Relaxed structures: Fm-3m TiC(100) on Fm-3m Pt(111)

11 cells of TiC(100) on 16 of Pt(111), with [012] along [3-41]; the film is strained by +3.8% and +0.5% in the plane and −0.8% along its normal. The learned potential PET-MAD placed the film on the substrate, for up to three pairs of terminations. DFT then relaxed up to 6 Å on each side of the interface, with the rest of the substrate held and the rest of the film rigid, and the same atoms of each slab alone.

The interface (66 C, 96 Pt and 66 Ti atoms), relaxed in r2SCAN+rVV10:
228
Lattice="-2.7828 9.6397 0 -11.131 0 0 0 0 38.4" pbc="T T F"
Pt -9.738 0.808 7.062
Pt -6.955 0.808 7.062
Pt -4.172 0.808 7.062
Pt -1.389 0.808 7.062
Pt -11.129 3.218 7.062
Pt -8.346 3.218 7.062
Pt -5.564 3.218 7.062
Pt -2.781 3.218 7.062
Pt -12.521 5.628 7.062
Pt -9.738 5.628 7.062
Pt -6.955 5.628 7.062
Pt -4.172 5.628 7.062
Pt -11.129 8.038 7.062
Pt -8.346 8.038 7.062
Pt -5.564 8.038 7.062
Pt -2.781 8.038 7.062
Pt -11.13 1.607 9.353
Pt -8.347 1.607 9.353
Pt -5.565 1.607 9.353
Pt -2.782 1.607 9.353
Pt -9.739 4.017 9.353
Pt -6.956 4.017 9.353
Pt -4.173 4.017 9.353
Pt -1.39 4.017 9.353
Pt -11.13 6.427 9.353
Pt -8.347 6.427 9.353
Pt -5.565 6.427 9.353
Pt -2.782 6.427 9.353
Pt -12.521 8.837 9.353
Pt -9.739 8.837 9.353
Pt -6.956 8.837 9.353
Pt -4.173 8.837 9.353
Pt -8.348 0 11.605
Pt -5.566 0 11.605
Pt -2.783 0 11.605
Pt 0 0 11.605
Pt -9.74 2.41 11.605
Pt -6.957 2.41 11.605
Pt -4.174 2.41 11.605
Pt -1.391 2.41 11.605
Pt -11.131 4.82 11.605
Pt -8.348 4.82 11.605
Pt -5.565 4.82 11.605
Pt -2.783 4.82 11.605
Pt -12.522 7.23 11.605
Pt -9.74 7.23 11.605
Pt -6.957 7.23 11.605
Pt -4.174 7.23 11.605
Pt -1.393 0.837 13.824
Pt -9.681 0.853 13.812
Pt -2.79 3.241 13.819
Pt -11.065 3.277 13.809
Pt -12.479 5.684 13.799
Pt -4.202 5.651 13.837
Pt -11.058 8.046 13.832
Pt -2.779 8.086 13.809
Pt -6.944 0.808 13.91
Pt -4.192 0.8 13.868
Pt -8.305 3.239 13.935
Pt -5.578 3.22 13.889
Pt -9.662 5.63 13.907
Pt -6.942 5.632 13.95
Pt -8.328 8.027 13.925
Pt -5.59 8.041 13.892
Pt -11.047 1.687 15.97
Pt -1.325 4.095 15.956
Pt -2.771 6.496 15.974
Pt -12.408 8.89 15.972
Pt -2.836 1.63 16.068
Pt -4.218 4.053 16.094
Pt -10.998 6.436 16.101
Pt -4.201 8.869 16.073
Pt -5.559 1.64 16.189
Pt -6.945 8.877 16.242
Pt -8.312 1.626 16.253
Pt -9.684 4.042 16.283
Pt -6.922 4.037 16.306
Pt -8.267 6.424 16.329
Pt -5.542 6.482 16.265
Pt -9.683 8.826 16.253
Pt -11.023 0.041 18.088
Pt -1.39 2.461 18.09
Pt -2.77 4.879 18.139
Pt -12.423 7.261 18.15
Pt -5.441 0.13 18.521
Pt -11.299 4.823 18.531
Pt -3.896 7.318 18.521
Pt -2.537 0.113 18.583
Pt -6.874 2.301 18.56
Pt -9.851 2.376 18.587
Pt -4.084 2.607 18.582
Pt -5.52 5.134 18.649
Pt -9.63 6.964 18.642
Pt -6.88 7.508 18.648
Pt -11.064 9.503 18.582
Pt -8.257 4.563 18.666
C -6.204 1.253 20.498
C -12.218 4.756 20.527
C -2.964 7.371 20.52
C -1.939 0.361 20.587
C -10.461 2.125 20.59
C -3.684 2.96 20.605
Ti -3.321 5.2 20.646
Ti -11.861 6.926 20.649
C -7.2 8.196 20.637
C -11.497 9.163 20.607
Ti -4.052 0.808 20.72
Ti -8.348 1.679 20.726
Ti -1.518 2.567 20.656
Ti -5.816 3.427 20.736
C -7.983 3.932 20.658
Ti -10.077 4.299 20.742
C -5.447 5.559 20.668
C -9.736 6.562 20.665
Ti -5.106 7.827 20.735
Ti -9.367 8.7 20.721
Ti -13.654 9.559 20.651
Ti -7.594 6.062 20.763
C -1.514 2.559 22.732
C -3.272 5.185 22.739
C -11.909 6.943 22.739
C -13.668 9.566 22.731
Ti -1.898 0.367 22.768
C -4.054 0.805 22.775
Ti -6.199 1.244 22.805
C -8.345 1.68 22.777
Ti -10.501 2.117 22.771
Ti -3.662 2.992 22.769
C -5.816 3.422 22.784
Ti -7.968 3.874 22.8
C -10.124 4.311 22.784
Ti -12.271 4.754 22.761
Ti -5.431 5.615 22.785
C -7.591 6.065 22.803
Ti -9.75 6.515 22.786
Ti -2.912 7.374 22.76
C -5.058 7.818 22.781
Ti -7.214 8.255 22.796
C -9.363 8.706 22.776
Ti -11.517 9.133 22.769
C -1.897 0.369 24.888
Ti -4.043 0.806 24.908
C -6.2 1.244 24.894
Ti -8.354 1.68 24.909
C -10.502 2.118 24.889
Ti -1.518 2.557 24.904
C -3.663 2.996 24.891
Ti -5.814 3.436 24.91
C -7.972 3.875 24.906
Ti -10.126 4.312 24.906
C -12.271 4.75 24.883
Ti -3.285 5.184 24.9
C -5.434 5.621 24.901
Ti -7.59 6.064 24.911
C -9.748 6.508 24.9
Ti -11.896 6.943 24.9
C -2.911 7.378 24.882
Ti -5.056 7.815 24.905
C -7.21 8.254 24.903
Ti -9.366 8.692 24.91
C -11.518 9.132 24.892
Ti -13.663 9.57 24.903
Ti -1.899 0.368 27.04
C -4.048 0.805 27.047
Ti -6.2 1.244 27.04
C -8.349 1.681 27.047
Ti -10.501 2.121 27.04
C -1.518 2.558 27.047
Ti -3.67 2.997 27.04
C -5.819 3.434 27.047
Ti -7.971 3.873 27.04
C -10.12 4.31 27.047
Ti -12.272 4.75 27.04
C -3.289 5.187 27.047
Ti -5.441 5.626 27.04
C -7.59 6.063 27.047
Ti -9.742 6.503 27.04
C -11.89 6.939 27.047
Ti -2.911 7.379 27.04
C -5.06 7.816 27.047
Ti -7.212 8.255 27.04
C -9.361 8.692 27.047
Ti -11.513 9.132 27.04
C -13.661 9.568 27.047
C -1.9 0.366 29.181
Ti -4.05 0.806 29.169
C -6.2 1.242 29.181
Ti -8.35 1.682 29.169
C -10.501 2.119 29.181
Ti -1.52 2.559 29.169
C -3.671 2.995 29.181
Ti -5.821 3.435 29.169
C -7.971 3.872 29.181
Ti -10.121 4.311 29.169
C -12.272 4.748 29.181
Ti -3.291 5.188 29.169
C -5.441 5.624 29.181
Ti -7.591 6.064 29.169
C -9.742 6.501 29.181
Ti -11.892 6.94 29.169
C -2.912 7.377 29.181
Ti -5.062 7.817 29.169
C -7.212 8.253 29.181
Ti -9.362 8.693 29.169
C -11.513 9.13 29.181
Ti -13.663 9.569 29.169
Ti -1.899 0.366 31.236
Ti -6.2 1.242 31.236
Ti -10.5 2.118 31.236
Ti -3.67 2.995 31.236
Ti -7.971 3.871 31.236
Ti -12.271 4.747 31.236
Ti -5.441 5.624 31.236
Ti -9.742 6.5 31.236
Ti -2.911 7.377 31.236
Ti -7.212 8.253 31.236
Ti -11.512 9.129 31.236
C -4.049 0.806 31.329
C -8.35 1.682 31.329
C -1.52 2.558 31.329
C -5.82 3.435 31.329
C -10.121 4.311 31.329
C -3.29 5.187 31.329
C -7.591 6.064 31.329
C -11.892 6.94 31.329
C -5.061 7.816 31.329
C -9.362 8.693 31.329
C -13.663 9.569 31.329

The strained slab of Fm-3m TiC(100) alone (66 C and 66 Ti atoms), relaxed in r2SCAN+rVV10:
132
Lattice="-2.7828 9.6397 0 -11.131 0 0 0 0 24" pbc="T T F"
C -1.9 0.369 6.632
C -6.201 1.245 6.632
C -10.501 2.121 6.632
C -3.671 2.998 6.632
C -7.971 3.874 6.632
C -12.272 4.75 6.632
C -5.442 5.627 6.632
C -9.742 6.503 6.632
C -2.912 7.379 6.632
C -7.212 8.256 6.632
C -11.513 9.132 6.632
Ti -4.05 0.806 6.734
Ti -8.351 1.682 6.734
Ti -1.52 2.559 6.734
Ti -5.821 3.435 6.734
Ti -10.122 4.311 6.734
Ti -3.291 5.188 6.734
Ti -7.592 6.064 6.734
Ti -11.893 6.94 6.734
Ti -5.062 7.817 6.734
Ti -9.363 8.693 6.734
Ti -13.663 9.569 6.734
Ti -1.9 0.368 8.81
C -4.05 0.806 8.779
Ti -6.201 1.244 8.81
C -8.351 1.682 8.779
Ti -10.501 2.121 8.81
C -1.52 2.559 8.779
Ti -3.671 2.997 8.81
C -5.821 3.435 8.779
Ti -7.971 3.873 8.81
C -10.121 4.311 8.779
Ti -12.272 4.75 8.81
C -3.291 5.188 8.779
Ti -5.442 5.626 8.81
C -7.592 6.064 8.779
Ti -9.742 6.503 8.81
C -11.892 6.94 8.779
Ti -2.912 7.379 8.81
C -5.062 7.817 8.779
Ti -7.213 8.255 8.81
C -9.363 8.693 8.779
Ti -11.513 9.132 8.81
C -13.663 9.569 8.779
C -1.9 0.368 10.918
Ti -4.05 0.806 10.934
C -6.2 1.244 10.918
Ti -8.35 1.683 10.934
C -10.501 2.121 10.918
Ti -1.52 2.559 10.934
C -3.671 2.997 10.918
Ti -5.821 3.435 10.934
C -7.971 3.873 10.918
Ti -10.121 4.312 10.934
C -12.272 4.75 10.918
Ti -3.291 5.188 10.934
C -5.441 5.626 10.918
Ti -7.591 6.064 10.934
C -9.742 6.502 10.918
Ti -11.892 6.941 10.934
C -2.912 7.379 10.918
Ti -5.062 7.817 10.934
C -7.212 8.255 10.918
Ti -9.362 8.693 10.934
C -11.513 9.131 10.918
Ti -13.663 9.57 10.934
Ti -1.9 0.369 13.069
C -4.048 0.805 13.076
Ti -6.201 1.245 13.069
C -8.349 1.682 13.076
Ti -10.501 2.122 13.069
C -1.519 2.558 13.076
Ti -3.671 2.998 13.069
C -5.819 3.434 13.076
Ti -7.971 3.874 13.069
C -10.12 4.311 13.076
Ti -12.272 4.75 13.069
C -3.29 5.187 13.076
Ti -5.442 5.627 13.069
C -7.59 6.064 13.076
Ti -9.742 6.503 13.069
C -11.891 6.94 13.076
Ti -2.912 7.38 13.069
C -5.06 7.816 13.076
Ti -7.213 8.256 13.069
C -9.361 8.693 13.076
Ti -11.513 9.132 13.069
C -13.662 9.569 13.076
C -1.9 0.367 15.211
Ti -4.05 0.807 15.198
C -6.201 1.243 15.211
Ti -8.351 1.683 15.198
C -10.502 2.119 15.211
Ti -1.52 2.559 15.198
C -3.671 2.996 15.211
Ti -5.821 3.436 15.198
C -7.972 3.872 15.211
Ti -10.122 4.312 15.198
C -12.272 4.748 15.211
Ti -3.291 5.188 15.198
C -5.442 5.625 15.211
Ti -7.592 6.065 15.198
C -9.743 6.501 15.211
Ti -11.893 6.941 15.198
C -2.912 7.378 15.211
Ti -5.062 7.817 15.198
C -7.213 8.254 15.211
Ti -9.363 8.694 15.198
C -11.513 9.13 15.211
Ti -13.663 9.57 15.198
Ti -1.9 0.366 17.265
Ti -6.2 1.243 17.265
Ti -10.501 2.119 17.265
Ti -3.671 2.995 17.265
Ti -7.971 3.872 17.265
Ti -12.272 4.748 17.265
Ti -5.441 5.624 17.265
Ti -9.742 6.501 17.265
Ti -2.912 7.377 17.265
Ti -7.212 8.253 17.265
Ti -11.513 9.13 17.265
C -4.05 0.806 17.358
C -8.35 1.683 17.358
C -1.52 2.559 17.358
C -5.821 3.435 17.358
C -10.121 4.312 17.358
C -3.291 5.188 17.358
C -7.592 6.064 17.358
C -11.892 6.941 17.358
C -5.062 7.817 17.358
C -9.362 8.693 17.358
C -13.663 9.57 17.358
